Relaxed crystal structures

Ni2AlSi3 (R3m), relaxed in r2SCAN:
{"group": "R3m", "cell": {"a": 3.826, "c": 18.796}, "sites": [["Ni", "3a", 0, 0, 0], ["Ni", "3a", 0, 0, 0.5054], ["Al", "3a", 0, 0, 0.1276], ["Si", "3a", 0, 0, 0.3785], ["Si", "3a", 0, 0, 0.6269], ["Si", "3a", 0, 0, 0.8763]]}

ScNiP (P63/mmc), relaxed in LDA:
{"group": "P6_3/mmc", "cell": {"a": 3.729, "c": 6.964}, "sites": [["Sc", "2a", 0, 0, 0], ["Ni", "2c", "1/3", "2/3", 0.25], ["P", "2d", "1/3", "2/3", 0.75]]}

Ni2Al2Si (P-3m1), relaxed in LDA:
{"group": "P-3m1", "cell": {"a": 3.863, "c": 4.856}, "sites": [["Ni", "2d", "1/3", "2/3", 0.1459], ["Si", "1a", 0, 0, 0], ["Al", "2d", "1/3", "2/3", 0.6472]]}

Ni2BeSi2P (R3m), relaxed in r2SCAN:
{"group": "R3m", "cell": {"a": 3.686, "c": 18.625}, "sites": [["Ni", "3a", 0, 0, 0], ["Ni", "3a", 0, 0, 0.4989], ["Be", "3a", 0, 0, 0.1246], ["P", "3a", 0, 0, 0.3828], ["Si", "3a", 0, 0, 0.6191], ["Si", "3a", 0, 0, 0.8714]]}

NiP2 (P-1), relaxed in r2SCAN:
{"group": "P-1", "cell": {"a": 5.605, "b": 5.565, "c": 3.249, "alpha": 74.58, "beta": 116.88, "gamma": 90.32}, "sites": [["Ni", "1a", 0, 0, 0], ["Ni", "1e", 0.5, 0.5, 0], ["P", "2i", 0.6632, 0.1155, 0.1343], ["P", "2i", 0.1099, 0.3908, 0.8847]]}

Ni2Si3 (P-3m1), relaxed in LDA:
{"group": "P-3m1", "cell": {"a": 3.787, "c": 4.896}, "sites": [["Ni", "2d", "1/3", "2/3", 0.1815], ["Si", "1a", 0, 0, 0], ["Si", "2d", "1/3", "2/3", 0.648]]}

Ni2SiP3 (Pm), relaxed in LDA:
{"group": "Pm", "cell": {"a": 4.396, "b": 3.292, "c": 5.496, "beta": 88.66}, "sites": [["Ni", "1a", 0, 0, 0], ["Ni", "1b", 0.5167, 0.5, 0.5099], ["Si", "1a", 0.2035, 0, 0.3706], ["P", "1a", 0.8077, 0, 0.6368], ["P", "1b", 0.3107, 0.5, 0.88], ["P", "1b", 0.6969, 0.5, 0.1331]]}

Ni2SiP3 (Pm), relaxed in r2SCAN:
{"group": "Pm", "cell": {"a": 4.479, "b": 3.324, "c": 5.56, "beta": 88.75}, "sites": [["Ni", "1a", 0, 0, 0], ["Ni", "1b", 0.5162, 0.5, 0.5096], ["Si", "1a", 0.2002, 0, 0.3726], ["P", "1a", 0.8096, 0, 0.6344], ["P", "1b", 0.3126, 0.5, 0.8821], ["P", "1b", 0.6942, 0.5, 0.131]]}

Ni2Si3B (R3m), relaxed in r2SCAN:
{"group": "R3m", "cell": {"a": 3.677, "c": 18.036}, "sites": [["Ni", "3a", 0, 0, 0], ["Ni", "3a", 0, 0, 0.4957], ["B", "3a", 0, 0, 0.1217], ["Si", "3a", 0, 0, 0.3759], ["Si", "3a", 0, 0, 0.6219], ["Si", "3a", 0, 0, 0.867]]}

Ni2AlGeSi2 (R3m), relaxed in r2SCAN:
{"group": "R3m", "cell": {"a": 3.865, "c": 19.083}, "sites": [["Ni", "3a", 0, 0, 0], ["Ni", "3a", 0, 0, 0.509], ["Al", "3a", 0, 0, 0.1312], ["Ge", "3a", 0, 0, 0.3815], ["Si", "3a", 0, 0, 0.6272], ["Si", "3a", 0, 0, 0.8783]]}
